Relaxed structures from a DFT study of Sn on Ge's site at the 30° Shockley partial in Ge (Fd-3m)

They can include metastable forms and reference structures, such as a clean host or a free molecule. Learned potentials proposed many of the starting structures, and made any amorphous part.

The defect in the dipole's cell (Ge575Sn), relaxed in r2SCAN:
576
Lattice="21.4749 -19.7064 0.976 20.3655 19.7064 -0.8394 0 0 16.0607" pbc="T T T"
Ge 12.515 9.422 -0.337
Ge 28.763 10.273 -0.293
Ge 17.224 6.144 -0.163
Ge 26.494 6.96 -0.188
Ge 26.471 9.412 -0.199
Ge 14.855 10.233 -0.216
Ge 14.882 12.702 -0.192
Ge 21.928 2.858 -0.059
Ge 17.277 3.686 -0.095
Ge 24.226 3.685 -0.09
Ge 24.186 6.139 -0.137
Ge 19.546 6.958 -0.134
Ge 19.526 9.416 -0.149
Ge 21.846 10.233 -0.145
Ge 21.853 12.692 -0.115
Ge 17.222 13.514 -0.124
Ge 24.168 13.513 -0.143
Ge 24.205 15.971 -0.076
Ge 17.283 15.975 -0.046
Ge 19.623 16.807 -0.022
Ge 19.742 -0.418 0.086
Ge 15.199 0.405 0.072
Ge 22.04 0.403 0.062
Ge 12.934 -0.428 0.152
Ge 12.97 -2.899 0.285
Ge 26.889 -2.865 0.268
Ge 29.329 -6.95 0.425
Ge 10.747 -6.299 0.458
Ge 31.664 -6.092 0.527
Ge 10.741 -3.893 0.458
Ge 31.669 -3.596 0.466
Ge 8.406 -7.007 0.578
Ge 6.141 -2.893 0.701
Ge 34.047 -2.848 0.876
Ge 6.203 -0.407 0.878
Ge 3.947 0.429 0.977
Ge 41.297 -0.427 1.11
Ge 39.013 0.415 1.171
Ge 4.235 2.887 1.203
Ge 34.273 -0.407 1.347
Ge 6.603 3.688 1.282
Ge 6.649 6.155 1.369
Ge 34.6 3.763 1.472
Ge 34.585 6.206 1.535
Ge 32.323 2.946 1.613
Ge 8.998 6.94 1.58
Ge 11.347 10.268 1.641
Ge 13.712 6.136 1.747
Ge 29.946 7.046 1.652
Ge 29.933 9.477 1.679
Ge 9.6 -0.652 1.793
Ge 11.434 2.811 1.753
Ge 13.754 3.671 1.832
Ge 27.666 6.152 1.81
Ge 16.041 6.958 1.828
Ge 16.03 9.421 1.807
Ge 25.314 10.228 1.819
Ge 25.313 12.678 1.844
Ge 18.455 2.862 1.938
Ge 25.39 2.864 1.914
Ge 20.766 3.68 1.942
Ge 27.678 3.693 1.852
Ge 20.712 6.136 1.883
Ge 23.025 6.954 1.872
Ge 23.003 9.409 1.859
Ge 18.359 10.235 1.855
Ge 18.376 12.697 1.887
Ge 20.702 13.516 1.903
Ge 30.091 -0.397 2.019
Ge 25.546 0.407 2.017
Ge 20.754 15.975 1.978
Ge 23.076 16.806 1.957
Ge 16.286 -0.419 2.133
Ge 23.247 -0.421 2.059
Ge 11.749 0.384 2.133
Ge 18.585 0.408 2.091
Ge 18.768 -16.818 2.192
Ge 21.09 -15.987 2.172
Ge 21.139 -13.528 2.247
Ge 21.065 -3.692 2.208
Ge 16.421 -2.874 2.224
Ge 23.377 -2.875 2.213
Ge 16.527 -12.688 2.305
Ge 23.465 -12.709 2.263
Ge 16.527 -10.236 2.331
Ge 23.481 -10.248 2.295
Ge 18.838 -9.42 2.291
Ge 25.81 -9.434 2.343
Ge 18.813 -6.965 2.278
Ge 25.797 -6.971 2.323
Ge 14.174 -6.162 2.345
Ge 21.125 -6.148 2.267
Ge 14.129 -3.708 2.291
Ge 28.083 -3.684 2.321
Ge 32.254 0.621 2.348
Ge 28.127 -6.149 2.404
Ge 9.582 -3.008 2.433
Ge 30.405 -2.824 2.399
Ge 30.493 -10.28 2.51
Ge 11.897 -9.455 2.455
Ge 11.882 -7.017 2.478
Ge 32.844 -6.952 2.571
Ge 7.254 -6.213 2.611
Ge 7.276 -3.775 2.655
Ge 35.195 -6.172 2.782
Ge 7.579 0.376 2.802
Ge 35.244 -3.707 2.867
Ge 37.611 -2.899 2.947
Ge 2.832 -0.427 2.978
Ge 0.548 0.416 3.039
Ge 37.899 -0.441 3.173
Ge 35.641 0.39 3.271
Ge 7.802 2.824 3.271
Ge 35.7 2.877 3.447
Ge 10.177 6.081 3.624
Ge 33.453 7.046 3.566
Ge 10.173 3.584 3.686
Sn 31.094 3.902 3.686
Ge 31.093 6.447 3.692
Ge 12.511 6.938 3.726
Ge 12.516 9.423 3.679
Ge 28.787 10.242 3.733
Ge 26.502 6.969 3.822
Ge 26.478 9.421 3.816
Ge 14.853 10.238 3.803
Ge 14.875 12.709 3.832
Ge 28.748 2.832 3.878
Ge 14.948 2.854 3.884
Ge 17.27 3.678 3.924
Ge 24.247 3.682 3.933
Ge 17.218 6.138 3.854
Ge 24.197 6.138 3.877
Ge 19.54 6.955 3.882
Ge 19.525 9.414 3.865
Ge 21.846 10.234 3.869
Ge 21.86 12.693 3.898
Ge 17.215 13.516 3.899
Ge 24.179 13.514 3.87
Ge 24.226 15.973 3.934
Ge 28.879 0.38 3.999
Ge 21.945 2.862 3.96
Ge 17.269 15.977 3.981
Ge 19.607 16.806 4.001
Ge 19.794 -0.413 4.088
Ge 26.618 -0.442 4.08
Ge 15.073 0.402 4.121
Ge 22.091 0.407 4.065
Ge 22.223 -16.818 4.171
Ge 17.636 -15.984 4.226
Ge 24.562 -15.987 4.195
Ge 17.596 -3.69 4.232
Ge 24.549 -3.71 4.246
Ge 19.898 -2.867 4.205
Ge 12.766 -0.455 4.231
Ge 17.67 -13.526 4.293
Ge 24.62 -13.526 4.274
Ge 19.986 -12.705 4.264
Ge 26.96 -12.715 4.341
Ge 19.992 -10.247 4.296
Ge 15.381 -9.404 4.348
Ge 22.311 -9.431 4.3
Ge 15.352 -6.959 4.341
Ge 22.288 -6.974 4.285
Ge 24.608 -6.164 4.314
Ge 17.656 -6.142 4.287
Ge 12.971 -2.902 4.308
Ge 26.861 -2.884 4.287
Ge 13.087 -10.237 4.431
Ge 26.986 -10.246 4.366
Ge 29.334 -6.95 4.439
Ge 29.325 -9.434 4.488
Ge 10.7 -6.171 4.484
Ge 31.673 -6.098 4.538
Ge 10.683 -3.708 4.491
Ge 31.687 -3.605 4.475
Ge 8.405 -7.017 4.601
Ge 6.185 -2.923 4.707
Ge 6.401 -0.457 4.823
Ge 34.082 -2.871 4.875
Ge 4.099 0.408 4.94
Ge 32.321 0.614 4.932
Ge 41.23 -0.428 5.172
Ge 38.945 0.413 5.246
Ge 4.257 2.877 5.206
Ge 34.459 -0.443 5.253
Ge 6.618 3.679 5.277
Ge 6.658 6.15 5.372
Ge 34.613 3.77 5.493
Ge 34.59 6.21 5.549
Ge 9.003 6.939 5.59
Ge 32.352 2.931 5.702
Ge 11.346 10.27 5.657
Ge 11.403 2.793 5.783
Ge 13.701 6.124 5.767
Ge 27.659 6.157 5.825
Ge 16.034 6.949 5.845
Ge 29.942 7.053 5.759
Ge 16.028 9.414 5.821
Ge 29.934 9.482 5.753
Ge 25.312 10.225 5.835
Ge 30.26 -0.375 5.924
Ge 13.736 3.652 5.852
Ge 27.669 3.7 5.888
Ge 20.714 6.137 5.896
Ge 23.027 6.954 5.884
Ge 23.001 9.408 5.872
Ge 18.359 10.23 5.87
Ge 18.381 12.691 5.899
Ge 25.308 12.674 5.866
Ge 20.708 13.515 5.914
Ge 18.46 2.862 5.95
Ge 25.385 2.865 5.965
Ge 20.77 3.681 5.956
Ge 20.763 15.974 5.985
Ge 23.088 16.808 5.963
Ge 16.324 -0.42 6.099
Ge 23.219 -0.422 6.11
Ge 18.613 0.409 6.073
Ge 25.508 0.407 6.084
Ge 18.76 -16.819 6.217
Ge 21.084 -15.986 6.194
Ge 21.062 -3.693 6.227
Ge 16.426 -2.876 6.232
Ge 23.372 -2.877 6.232
Ge 21.135 -13.527 6.266
Ge 16.531 -12.685 6.314
Ge 23.461 -12.703 6.282
Ge 16.528 -10.234 6.346
Ge 23.481 -10.242 6.312
Ge 18.839 -9.419 6.309
Ge 18.81 -6.965 6.299
Ge 25.804 -6.963 6.337
Ge 21.122 -6.149 6.287
Ge 14.135 -3.711 6.313
Ge 28.098 -3.668 6.33
Ge 11.574 0.358 6.256
Ge 11.897 -9.458 6.444
Ge 25.812 -9.428 6.361
Ge 11.887 -7.022 6.443
Ge 14.18 -6.164 6.354
Ge 28.137 -6.138 6.415
Ge 30.434 -2.809 6.398
Ge 30.494 -10.281 6.525
Ge 32.838 -6.95 6.592
Ge 7.246 -6.219 6.633
Ge 9.549 -2.998 6.582
Ge 7.254 -3.783 6.703
Ge 35.184 -6.164 6.81
Ge 35.227 -3.694 6.906
Ge 2.902 -0.424 6.934
Ge 7.392 0.414 6.926
Ge 37.588 -2.889 6.974
Ge 0.616 0.416 7.008
Ge 37.746 -0.42 7.24
Ge 9.529 -0.646 7.257
Ge 7.766 2.847 7.304
Ge 35.445 0.447 7.355
Ge 35.686 2.913 7.482
Ge 10.167 6.085 7.643
Ge 33.434 7.013 7.581
Ge 10.154 3.591 7.707
Ge 31.157 3.694 7.719
Ge 31.142 6.162 7.696
Ge 12.506 6.939 7.742
Ge 12.515 9.422 7.693
Ge 26.493 6.961 7.84
Ge 26.47 9.413 7.833
Ge 14.855 10.233 7.816
Ge 28.763 10.273 7.76
Ge 14.882 12.702 7.841
Ge 29.07 0.44 7.95
Ge 14.963 2.853 7.896
Ge 28.865 2.887 7.875
Ge 17.277 3.686 7.937
Ge 17.225 6.143 7.868
Ge 24.186 6.139 7.895
Ge 19.546 6.957 7.897
Ge 19.526 9.416 7.882
Ge 21.846 10.233 7.885
Ge 21.854 12.691 7.916
Ge 17.222 13.515 7.906
Ge 24.169 13.513 7.888
Ge 21.929 2.858 7.983
Ge 24.226 3.684 7.96
Ge 17.283 15.976 7.985
Ge 24.206 15.97 7.955
Ge 19.623 16.807 8.009
Ge 19.742 -0.419 8.118
Ge 26.762 -0.414 8.061
Ge 15.199 0.405 8.103
Ge 22.04 0.402 8.095
Ge 22.24 -16.818 8.179
Ge 24.577 -15.989 8.199
Ge 19.887 -2.873 8.222
Ge 12.934 -0.428 8.183
Ge 17.637 -15.983 8.254
Ge 17.665 -13.524 8.311
Ge 24.628 -13.528 8.282
Ge 19.983 -12.703 8.282
Ge 19.996 -10.244 8.312
Ge 22.316 -9.425 8.316
Ge 22.298 -6.966 8.3
Ge 24.621 -6.15 8.328
Ge 17.639 -6.149 8.305
Ge 17.584 -3.694 8.25
Ge 24.565 -3.69 8.259
Ge 12.97 -2.899 8.317
Ge 26.888 -2.866 8.298
Ge 26.968 -12.723 8.351
Ge 26.988 -10.251 8.379
Ge 13.051 -10.245 8.447
Ge 15.362 -9.428 8.365
Ge 15.333 -6.977 8.359
Ge 29.325 -9.434 8.503
Ge 29.329 -6.949 8.456
Ge 10.747 -6.299 8.491
Ge 10.741 -3.893 8.49
Ge 31.667 -3.595 8.496
Ge 8.406 -7.007 8.62
Ge 31.664 -6.091 8.557
Ge 6.142 -2.893 8.732
Ge 34.04 -2.833 8.908
Ge 6.204 -0.408 8.908
Ge 3.948 0.429 9.007
Ge 41.298 -0.427 9.141
Ge 39.015 0.416 9.203
Ge 4.237 2.887 9.233
Ge 6.605 3.689 9.312
Ge 34.265 -0.384 9.377
Ge 6.649 6.156 9.399
Ge 34.568 3.767 9.524
Ge 34.587 6.206 9.569
Ge 8.998 6.941 9.61
Ge 29.957 7.013 9.7
Ge 29.942 9.453 9.725
Ge 11.348 10.27 9.671
Ge 9.599 -0.651 9.824
Ge 11.434 2.811 9.783
Ge 32.261 3.001 9.764
Ge 13.712 6.136 9.777
Ge 27.666 6.154 9.835
Ge 16.03 9.421 9.837
Ge 13.753 3.671 9.861
Ge 27.708 3.699 9.892
Ge 20.712 6.136 9.914
Ge 16.041 6.957 9.859
Ge 23.025 6.955 9.904
Ge 23.001 9.409 9.89
Ge 18.359 10.236 9.885
Ge 25.312 10.227 9.851
Ge 18.376 12.697 9.917
Ge 25.313 12.678 9.876
Ge 20.702 13.517 9.933
Ge 30.091 -0.393 10.049
Ge 25.551 0.409 10.049
Ge 18.452 2.861 9.971
Ge 25.414 2.865 9.958
Ge 20.762 3.679 9.977
Ge 20.755 15.975 10.008
Ge 23.077 16.806 9.987
Ge 23.251 -0.419 10.091
Ge 18.584 0.407 10.123
Ge 18.781 -16.817 10.229
Ge 21.099 -15.986 10.205
Ge 21.067 -3.691 10.24
Ge 23.38 -2.873 10.244
Ge 16.285 -0.421 10.165
Ge 11.748 0.384 10.163
Ge 21.142 -13.527 10.277
Ge 16.528 -12.687 10.335
Ge 23.467 -12.707 10.294
Ge 23.482 -10.246 10.326
Ge 18.837 -9.42 10.322
Ge 18.813 -6.965 10.309
Ge 21.126 -6.147 10.298
Ge 14.128 -3.711 10.322
Ge 16.42 -2.876 10.255
Ge 16.526 -10.237 10.362
Ge 25.811 -9.432 10.374
Ge 25.799 -6.968 10.354
Ge 14.172 -6.165 10.376
Ge 28.128 -6.146 10.435
Ge 28.085 -3.681 10.351
Ge 30.406 -2.821 10.429
Ge 32.242 0.641 10.388
Ge 30.494 -10.279 10.541
Ge 11.895 -9.459 10.486
Ge 11.881 -7.02 10.51
Ge 9.581 -3.008 10.464
Ge 32.844 -6.95 10.602
Ge 7.252 -6.209 10.646
Ge 7.275 -3.772 10.688
Ge 35.193 -6.165 10.812
Ge 7.579 0.377 10.832
Ge 35.239 -3.697 10.897
Ge 37.609 -2.896 10.976
Ge 2.833 -0.427 11.008
Ge 0.55 0.416 11.069
Ge 37.897 -0.438 11.203
Ge 35.64 0.4 11.301
Ge 7.802 2.825 11.302
Ge 35.705 2.887 11.476
Ge 33.43 7.012 11.596
Ge 10.173 3.585 11.716
Ge 31.098 3.891 11.721
Ge 10.177 6.081 11.654
Ge 31.091 6.297 11.722
Ge 12.516 9.423 11.709
Ge 12.511 6.939 11.756
Ge 26.478 9.418 11.846
Ge 14.853 10.239 11.832
Ge 28.788 10.238 11.764
Ge 14.945 2.853 11.914
Ge 28.869 2.891 11.898
Ge 17.217 6.138 11.884
Ge 24.199 6.138 11.908
Ge 19.54 6.955 11.912
Ge 26.505 6.967 11.853
Ge 19.524 9.414 11.895
Ge 21.844 10.235 11.9
Ge 14.875 12.71 11.859
Ge 21.859 12.694 11.928
Ge 17.215 13.517 11.928
Ge 24.178 13.514 11.9
Ge 28.906 0.42 12.03
Ge 21.947 2.861 11.991
Ge 17.265 3.678 11.954
Ge 24.251 3.682 11.963
Ge 17.269 15.978 12.01
Ge 24.226 15.974 11.965
Ge 19.607 16.807 12.031
Ge 19.793 -0.415 12.119
Ge 26.64 -0.414 12.11
Ge 22.091 0.406 12.096
Ge 22.232 -16.818 12.202
Ge 24.568 -15.986 12.225
Ge 19.896 -2.87 12.235
Ge 15.072 0.401 12.152
Ge 17.642 -15.98 12.255
Ge 17.675 -13.523 12.323
Ge 24.622 -13.525 12.305
Ge 19.99 -12.702 12.295
Ge 19.995 -10.243 12.326
Ge 22.314 -9.426 12.33
Ge 22.293 -6.968 12.316
Ge 24.615 -6.154 12.344
Ge 17.65 -6.15 12.318
Ge 17.593 -3.696 12.263
Ge 24.56 -3.696 12.276
Ge 12.97 -2.903 12.339
Ge 26.875 -2.863 12.317
Ge 12.765 -0.455 12.262
Ge 26.962 -12.714 12.371
Ge 26.987 -10.244 12.396
Ge 15.368 -9.422 12.379
Ge 15.345 -6.972 12.371
Ge 13.068 -10.264 12.461
Ge 29.327 -9.432 12.519
Ge 29.335 -6.948 12.47
Ge 10.699 -6.172 12.514
Ge 10.682 -3.709 12.521
Ge 31.687 -3.601 12.504
Ge 8.405 -7.02 12.631
Ge 31.674 -6.095 12.568
Ge 6.183 -2.918 12.738
Ge 34.078 -2.856 12.905
Ge 6.4 -0.453 12.854
Ge 4.099 0.41 12.971
Ge 32.313 0.634 12.952
Ge 41.231 -0.428 13.201
Ge 4.258 2.878 13.238
Ge 34.452 -0.423 13.284
Ge 38.946 0.414 13.275
Ge 6.619 3.68 13.308
Ge 6.659 6.15 13.403
Ge 34.591 3.775 13.505
Ge 32.293 2.99 13.611
Ge 34.595 6.212 13.576
Ge 9.004 6.939 13.62
Ge 11.347 10.271 13.687
Ge 11.402 2.793 13.813
Ge 13.701 6.124 13.797
Ge 29.953 7.019 13.771
Ge 29.942 9.457 13.768
Ge 13.735 3.653 13.883
Ge 27.703 3.703 13.904
Ge 20.714 6.137 13.925
Ge 27.661 6.157 13.859
Ge 16.033 6.949 13.874
Ge 23.027 6.955 13.913
Ge 16.028 9.415 13.85
Ge 23 9.408 13.902
Ge 18.358 10.23 13.9
Ge 25.311 10.223 13.865
Ge 18.381 12.692 13.929
Ge 25.307 12.674 13.896
Ge 20.707 13.515 13.945
Ge 30.267 -0.367 13.956
Ge 18.456 2.862 13.978
Ge 25.41 2.866 13.982
Ge 20.765 3.681 13.982
Ge 20.762 15.974 14.015
Ge 23.087 16.808 13.993
Ge 16.322 -0.422 14.129
Ge 23.223 -0.419 14.139
Ge 18.612 0.408 14.103
Ge 25.513 0.411 14.114
Ge 18.768 -16.819 14.241
Ge 21.09 -15.985 14.222
Ge 21.137 -13.525 14.296
Ge 16.534 -12.684 14.344
Ge 23.463 -12.701 14.312
Ge 23.483 -10.24 14.342
Ge 18.839 -9.418 14.339
Ge 18.811 -6.965 14.329
Ge 21.123 -6.148 14.316
Ge 14.134 -3.714 14.342
Ge 21.064 -3.692 14.257
Ge 16.425 -2.877 14.261
Ge 23.375 -2.873 14.262
Ge 11.573 0.358 14.286
Ge 16.528 -10.234 14.376
Ge 25.814 -9.425 14.391
Ge 25.807 -6.96 14.368
Ge 14.178 -6.168 14.384
Ge 28.139 -6.134 14.445
Ge 28.103 -3.662 14.361
Ge 30.438 -2.803 14.429
Ge 11.896 -9.463 14.473
Ge 11.886 -7.026 14.472
Ge 30.495 -10.281 14.555
Ge 32.838 -6.949 14.622
Ge 9.548 -2.997 14.612
Ge 7.244 -6.214 14.658
Ge 7.252 -3.78 14.731
Ge 35.185 -6.163 14.837
Ge 35.229 -3.695 14.93
Ge 37.589 -2.889 15.003
Ge 2.901 -0.424 14.965
Ge 0.616 0.416 15.038
Ge 7.392 0.415 14.957
Ge 9.528 -0.645 15.287
Ge 37.746 -0.42 15.268
Ge 7.766 2.848 15.336
Ge 35.445 0.445 15.387
Ge 35.684 2.912 15.487
Ge 33.435 7.013 15.607
Ge 10.154 3.591 15.738
Ge 31.158 3.694 15.688
Ge 10.167 6.085 15.674
Ge 31.143 6.162 15.728
Ge 12.506 6.939 15.773
Ge 14.963 2.854 15.926
Ge 28.868 2.889 15.908
Ge 29.072 0.442 15.981
Ge 26.763 -0.413 16.092
Ge 22.238 -16.818 16.21
Ge 24.576 -15.989 16.23
Ge 17.635 -15.984 16.266
Ge 17.665 -13.524 16.34
Ge 24.627 -13.528 16.313
Ge 19.983 -12.703 16.312
Ge 19.996 -10.244 16.341
Ge 22.316 -9.425 16.346
Ge 22.299 -6.966 16.33
Ge 17.639 -6.149 16.335
Ge 17.584 -3.694 16.279
Ge 24.566 -3.69 16.289
Ge 19.887 -2.873 16.252
Ge 26.968 -12.723 16.381
Ge 26.988 -10.251 16.409
Ge 15.362 -9.428 16.395
Ge 15.334 -6.977 16.389
Ge 24.621 -6.15 16.358
Ge 13.051 -10.245 16.477
Ge 29.325 -9.434 16.532
